Relaxed surfaces of CuZr2S4 (Fd-3m)

Miller indices refer to the conventional cell with roughly a = 10.4 Å. A slab's termination, or an adsorbate's site, needn't be the most stable one. Unless it was free, the lattice is the bulk crystal's, which may come from another functional.

A (100) slab (8 Cu, 32 S and 16 Zr atoms), relaxed in r2SCAN with the first 26 atoms held:
56
Lattice="7.3559 0 0 0 14.7119 0 0 0 25.4029" pbc="T T F"
Zr 0 0 11.401
S 1.818 1.839 11.386
S 5.538 1.839 11.386
Zr 0 3.678 11.401
S 1.818 5.517 11.416
S 5.538 5.517 11.416
Zr 0 7.356 11.401
S 1.818 9.195 11.386
S 5.538 9.195 11.386
Zr 0 11.034 11.401
S 1.818 12.873 11.416
S 5.538 12.873 11.416
Cu 3.678 1.839 12.701
Cu 3.678 9.195 12.701
S 0 3.699 13.987
S 3.678 3.699 14.017
Zr 1.839 5.517 14.002
Zr 5.517 5.517 14.002
S 0 7.335 13.987
S 3.678 7.335 14.017
S 0 11.055 13.987
S 3.678 11.055 14.017
Zr 1.839 12.873 14.002
Zr 5.517 12.873 14.002
S 0 14.691 13.987
S 3.678 14.691 14.017
S 0 0.206 8.645
S 3.678 3.638 8.578
S 3.678 7.396 8.578
S 0 10.828 8.645
S 3.678 0.117 8.652
S 3.678 10.917 8.652
S 0 3.585 8.796
S 0 7.449 8.796
Zr 1.929 1.9 8.968
Zr 5.427 1.9 8.968
Zr 1.929 9.134 8.968
Zr 5.427 9.134 8.968
Cu 0 12.873 9.275
Cu 3.678 5.517 9.938
Cu 3.678 12.873 9.919
Cu 0 1.857 15.473
Cu 0 9.177 15.473
Cu 0 12.873 16.14
Zr 3.678 0.194 16.431
Zr 3.678 3.683 16.437
Zr 3.678 7.351 16.437
Zr 3.678 10.84 16.431
S 1.918 5.517 16.621
S 5.438 5.517 16.621
S 2.059 12.873 16.741
S 5.296 12.873 16.741
S 1.913 1.878 16.789
S 5.443 1.878 16.789
S 1.913 9.156 16.789
S 5.443 9.156 16.789

A (100) slab (4 Cu, 16 S and 8 Zr atoms), relaxed in r2SCAN with the first 14 atoms held:
28
Lattice="7.3559 0 0 0 7.3559 0 0 0 24.1173" pbc="T T F"
S 3.699 0 10.13
S 7.335 0 10.13
Zr 5.517 1.839 10.115
S 3.699 3.678 10.101
S 7.335 3.678 10.101
Zr 5.517 5.517 10.115
Cu 1.839 3.678 11.416
Zr 0 0 12.716
Zr 3.678 0 12.716
S 1.839 1.818 12.731
S 5.517 1.818 12.701
S 1.839 5.538 12.731
S 5.517 5.538 12.701
Cu 5.517 3.678 14.017
S 1.839 1.932 7.335
S 1.839 5.424 7.335
S 5.517 1.948 7.512
S 5.517 5.408 7.512
Zr 0.057 3.678 7.674
Zr 3.621 3.678 7.674
Cu 1.839 0 8.629
Cu 5.517 0 14.85
Zr 1.839 1.972 15.14
Zr 1.839 5.384 15.14
S 0.198 0 15.478
S 3.48 0 15.478
S 0.052 3.678 15.462
S 3.626 3.678 15.462

A (111) slab (8 Cu, 32 S and 16 Zr atoms), relaxed in r2SCAN:
56
Lattice="7.3559 0 0 0 12.7409 0 0 0 27.0122" pbc="T T F"
Zr 5.517 2.983 8.046
Cu 1.839 5.412 8.903
S 1.839 7.568 8.922
S 0.16 10.572 8.918
S 3.518 10.572 8.918
S 0.006 4.236 8.953
S 3.672 4.236 8.953
S 5.517 7.372 9.015
S 1.839 1.12 9.064
S 5.517 0.835 9.161
Cu 5.517 11.33 9.21
Zr -0.001 8.536 10.337
Zr 3.679 8.536 10.337
Zr 1.839 11.699 10.398
Zr 3.733 2.13 10.533
Zr 7.301 2.13 10.533
Zr 5.517 5.245 10.528
S 3.718 6.401 11.94
S 7.316 6.401 11.94
S 1.839 9.544 11.902
S 1.839 3.193 11.965
S 5.517 9.471 11.98
S 0.042 12.734 12.033
S 3.636 12.734 12.033
S 5.517 3.181 12.075
Cu 1.839 5.364 12.676
Cu 5.517 11.622 12.804
Zr 1.839 1.119 13.46
Zr 5.517 7.375 13.552
Cu 1.839 9.613 14.208
Cu 5.517 3.13 14.337
S 1.839 5.313 14.938
S 5.517 5.301 15.048
S 3.72 8.501 14.979
S 7.314 8.501 14.979
S 1.839 11.764 15.033
S 0.04 2.093 15.072
S 3.638 2.093 15.072
S 5.517 11.69 15.111
Zr 1.839 3.249 16.484
Zr 0.055 6.364 16.479
Zr 3.623 6.364 16.479
Zr 5.517 9.536 16.614
Zr 0.001 12.699 16.676
Zr 3.677 12.699 16.676
Cu 1.839 9.905 17.802
S 5.517 7.374 17.949
S 1.839 7.658 17.851
S 1.839 1.122 17.997
S 5.517 0.926 18.09
Cu 5.517 3.082 18.109
S 3.684 4.258 18.059
S 7.35 4.258 18.059
S 3.838 10.663 18.094
S 7.196 10.663 18.094
Zr 1.839 5.511 18.966

A (310) slab (14 Cu, 56 S and 28 Zr atoms), relaxed in r2SCAN:
98
Lattice="10.4029 0 0 0 16.4484 0 0 0 26.5325" pbc="T T F"
S 2.976 3.162 7.459
S 7.125 3.593 7.52
S 10.261 13.925 7.967
S 5.415 6.483 8.144
S 10.391 5.863 8.37
S 5.606 13.955 8.362
Zr 4.825 4.11 8.553
Zr 7.907 5.708 8.612
Cu 8.401 2.34 8.822
Zr 8.11 14.278 8.799
S 2.527 8.385 8.992
S 8.019 8.233 9.14
S 2.668 16.261 9.09
S 7.693 0.201 9.278
Zr 0.109 8.193 9.5
Zr 5.103 16.197 9.457
Cu 1.08 14.664 9.699
Zr 2.528 2.197 9.781
Cu 3.82 6.659 9.795
Cu 5.872 8.467 9.753
S 0.116 10.681 9.818
S 10.362 2.412 9.934
S 5.121 10.603 9.902
S 5.122 2.209 10.142
Zr 2.552 10.574 10.258
S 2.768 4.778 10.624
Zr 0.173 4.798 10.761
Zr 5.248 12.968 10.812
S 2.674 13.077 10.802
S 7.887 4.965 10.922
S 7.875 13.165 10.963
Cu 6.477 3.304 11.566
S 5.162 7.309 11.629
Cu 9.334 11.49 11.569
S 0.053 15.59 11.583
S 0.022 7.262 11.735
Zr 7.764 7.461 11.764
S 5.262 15.442 11.75
Zr 7.924 15.692 11.803
S 2.599 1.63 12.371
S 7.871 1.713 12.4
S 7.923 9.901 12.398
Zr 0.029 1.567 12.456
Zr 5.377 9.762 12.465
S 2.713 9.894 12.58
Zr 2.668 4.045 13.146
S 0.107 4.072 13.206
S 5.26 12.264 13.247
Cu 3.888 0 13.266
S 5.26 4.184 13.285
Cu 1.369 8.224 13.266
S 0.107 12.376 13.326
Zr 2.668 12.404 13.386
S 2.713 6.555 13.953
S 7.923 6.548 14.135
Zr 5.377 6.686 14.067
S 7.871 14.735 14.133
Zr 0.029 14.882 14.077
S 2.599 14.818 14.162
Zr 7.924 0.756 14.729
S 5.262 1.006 14.782
Zr 7.764 8.987 14.768
S 0.022 9.186 14.798
S 0.053 0.858 14.95
S 5.162 9.139 14.904
Cu 9.334 4.958 14.964
Cu 6.477 13.144 14.967
S 7.875 3.284 15.569
S 7.887 11.484 15.611
S 2.674 3.371 15.731
Zr 5.248 3.481 15.721
Zr 0.173 11.65 15.772
S 2.768 11.67 15.909
Zr 2.552 5.875 16.274
S 5.122 14.24 16.39
S 5.121 5.846 16.63
S 10.362 14.036 16.599
S 0.116 5.767 16.715
Cu 3.82 9.79 16.737
Cu 1.08 1.785 16.833
Cu 5.872 7.981 16.78
Zr 2.528 14.251 16.751
Zr 0.109 8.255 17.033
Zr 5.103 0.251 17.076
S 7.693 16.248 17.255
S 2.668 0.187 17.442
S 8.019 8.215 17.392
S 2.527 8.063 17.54
Zr 8.11 2.171 17.733
Cu 8.401 14.109 17.711
Zr 7.907 10.74 17.921
Zr 4.825 12.338 17.98
S 5.606 2.493 18.171
S 10.391 10.586 18.163
S 5.415 9.965 18.389
S 10.261 2.524 18.566
S 7.125 12.855 19.012
S 2.976 13.286 19.073

A (311) slab (8 Cu, 32 S and 16 Zr atoms), relaxed in r2SCAN with the first 19 atoms held:
56
Lattice="7.3559 0 0 -3.678 12.1985 0 0 0 27.5374" pbc="T T F"
Cu 5.517 0.554 11.817
S 0.021 4.43 12.223
S 3.657 4.43 12.223
S -1.839 10.522 12.187
S 1.839 10.51 12.214
Zr 1.839 6.099 12.993
S 1.839 1.689 13.773
S 5.517 1.676 13.8
S 0.021 7.769 13.764
S 3.657 7.769 13.764
Cu -1.839 11.644 14.17
Zr 0 3.327 14.562
Zr 3.678 3.327 14.562
Zr 1.839 9.426 14.562
Cu -1.839 7.208 14.954
S 1.839 4.978 15.324
S 5.517 4.965 15.35
S 0.021 11.083 15.359
S 3.657 11.083 15.359
S 5.517 0.84 7.052
S 1.839 0.56 7.521
Cu 1.839 11.249 8.3
Zr -0.071 1.979 8.465
Zr 3.749 1.979 8.465
Zr -1.839 8.572 8.687
S 1.839 3.662 8.822
S 5.517 3.761 8.86
S 0.113 9.993 8.997
S 3.565 9.993 8.997
Zr -1.839 11.451 9.826
Cu 1.839 5.23 10.275
S -1.839 7.129 10.648
S 1.839 7.331 10.632
S 0.038 1.019 10.685
S 3.64 1.019 10.685
Cu 5.517 4.835 10.878
Zr -0.077 8.906 11.377
Zr 3.755 8.906 11.377
Zr 1.839 2.741 11.472
Zr 5.517 0.518 16.123
S -0.066 2.238 16.912
S 3.744 2.238 16.912
S -1.839 8.396 16.899
S 1.839 8.355 16.88
Cu 1.839 6.057 17.441
Cu 1.839 1.249 17.483
Zr 5.517 4.055 17.617
Zr 0.006 9.983 17.912
Zr 3.672 9.983 17.912
S 1.839 11.656 18.459
S -0.071 5.412 18.591
S 3.75 5.413 18.591
S -1.839 11.554 18.563
Zr -1.839 7.244 19.074
S -0.037 8.673 19.918
S 3.715 8.673 19.918
